Relaxed structures from a DFT study of Cu substituting for Ir at the Σ3 (112)[1-10] symmetric tilt grain boundary in CsCl-type IrAl

They can include metastable forms and reference structures, such as a clean host or a free molecule. Learned potentials proposed many of the starting structures, and made any amorphous part.

A slab (Al80CuIr79), relaxed in r2SCAN with the first 24 atoms held:
160
Lattice="8.4672 5.1851 0 -8.4672 5.1851 0 0 0 36.31" pbc="T T F"
Al -0.002 0.932 17.431
Ir -4.236 3.514 17.407
Ir -0.002 3.514 17.407
Ir 4.231 3.514 17.407
Al -4.236 6.117 17.431
Al -0.002 6.117 17.431
Al 4.231 6.117 17.431
Ir -0.002 8.699 17.407
Ir -2.119 1.817 18.763
Ir 2.114 1.817 18.763
Al -6.353 4.407 18.77
Al -2.119 4.407 18.77
Al 2.114 4.407 18.77
Al 6.348 4.407 18.77
Ir -2.119 7.002 18.763
Ir 2.114 7.002 18.763
Al -0.002 0.924 20.101
Ir -4.236 3.503 20.126
Ir -0.002 3.503 20.126
Ir 4.231 3.503 20.126
Al -4.236 6.109 20.101
Al -0.002 6.109 20.101
Al 4.231 6.109 20.101
Ir -0.002 8.688 20.126
Al 2.015 5.934 6.462
Al 6.45 5.934 6.461
Al -6.332 5.964 6.518
Al -2.138 5.965 6.516
Ir 2.174 8.488 6.65
Ir -2.177 3.301 6.651
Ir 2.124 3.394 6.659
Ir -2.127 8.576 6.657
Al -4.236 4.304 7.549
Al -0.039 4.258 7.478
Al 0.035 9.442 7.48
Al 4.232 4.258 7.554
Cu 4.232 6.887 7.59
Ir 0.014 1.641 7.68
Ir -4.234 6.831 7.685
Ir -0.018 6.823 7.681
Al -2.127 2.573 8.925
Al 2.113 2.577 8.927
Ir 2.142 5.195 8.944
Ir 6.318 5.195 8.944
Al -2.118 7.763 8.927
Al 2.121 7.758 8.923
Ir -6.353 5.161 8.964
Ir -2.12 5.16 8.964
Al -0.008 0.869 10.071
Al -4.236 6.062 10.081
Al 0.002 6.053 10.072
Al 4.231 6.074 10.063
Ir -4.237 3.46 10.151
Ir -0.009 3.469 10.153
Ir 4.23 3.485 10.153
Ir 0.002 8.655 10.152
Al 2.112 4.332 11.342
Al 6.35 4.333 11.342
Ir -2.126 1.732 11.37
Ir 2.113 1.738 11.37
Al -6.349 4.332 11.354
Al -2.123 4.331 11.354
Ir -2.119 6.923 11.368
Ir 2.119 6.917 11.37
Ir -0.005 0.028 12.583
Al -4.236 2.621 12.558
Al -0.004 2.617 12.551
Al 4.231 2.621 12.555
Ir -4.236 5.221 12.594
Ir -0.002 5.213 12.582
Ir 4.23 5.211 12.589
Al -0.001 7.802 12.551
Ir -2.118 3.484 13.795
Ir 2.112 3.485 13.797
Al -6.353 6.077 13.803
Al -2.119 6.077 13.803
Al 2.115 6.074 13.801
Al 6.346 6.074 13.802
Ir -2.118 8.67 13.797
Ir 2.113 8.669 13.795
Ir -0.004 1.769 14.998
Al -4.236 4.363 15.019
Al -0.002 4.362 15.017
Al 4.231 4.363 15.017
Ir -4.237 6.958 15.003
Ir -0.002 6.953 14.997
Ir 4.23 6.956 14.999
Al -0.004 9.546 15.017
Ir -6.354 5.23 16.247
Ir -2.119 5.23 16.247
Ir 2.114 5.231 16.248
Ir 6.348 5.231 16.248
Al -2.119 2.632 16.272
Al 2.114 2.633 16.271
Al -2.119 7.818 16.271
Al 2.114 7.817 16.272
Al -2.12 2.627 21.268
Al 2.114 2.627 21.269
Ir -6.353 5.228 21.278
Ir -2.119 5.228 21.278
Ir 2.114 5.228 21.278
Ir 6.348 5.228 21.278
Al -2.12 7.812 21.269
Al 2.114 7.812 21.269
Ir -0.003 1.755 22.534
Al -4.237 4.35 22.512
Al -0.003 4.351 22.512
Al 4.23 4.35 22.512
Ir -4.237 6.939 22.534
Ir -0.003 6.939 22.534
Ir 4.23 6.939 22.534
Al -0.004 9.536 22.512
Ir -2.121 3.488 23.723
Ir 2.112 3.488 23.723
Al -6.354 6.07 23.748
Al -2.12 6.07 23.748
Al 2.113 6.07 23.748
Al 6.347 6.07 23.748
Ir -2.121 8.673 23.723
Ir 2.112 8.673 23.723
Ir -0.004 0.002 24.944
Ir -4.238 5.187 24.944
Ir -0.004 5.187 24.944
Ir 4.229 5.187 24.944
Al -4.237 2.6 24.966
Al -0.003 2.6 24.966
Al 4.23 2.6 24.966
Al -0.003 7.786 24.966
Ir -2.121 1.742 26.157
Ir 2.113 1.742 26.157
Al -6.354 4.329 26.24
Al -2.12 4.329 26.24
Al 2.113 4.329 26.24
Al 6.347 4.329 26.24
Ir -2.121 6.927 26.157
Ir 2.113 6.927 26.157
Al -0.003 0.84 27.388
Ir -4.237 3.437 27.35
Ir -0.004 3.437 27.35
Ir 4.23 3.437 27.35
Al -4.236 6.025 27.388
Al -0.003 6.025 27.388
Al 4.231 6.025 27.388
Ir -0.004 8.622 27.35
Ir -6.35 5.108 28.638
Ir -2.117 5.108 28.638
Ir 2.117 5.108 28.638
Ir 6.351 5.108 28.638
Al -2.119 2.564 28.803
Al 2.115 2.564 28.803
Al -2.119 7.749 28.804
Al 2.115 7.749 28.804
Ir -0.001 1.635 29.659
Ir -4.234 6.819 29.659
Ir -0.001 6.819 29.659
Ir 4.233 6.819 29.659
Al -4.233 4.23 29.812
Al 0.001 4.23 29.812
Al 4.234 4.23 29.812
Al 0.001 9.415 29.812
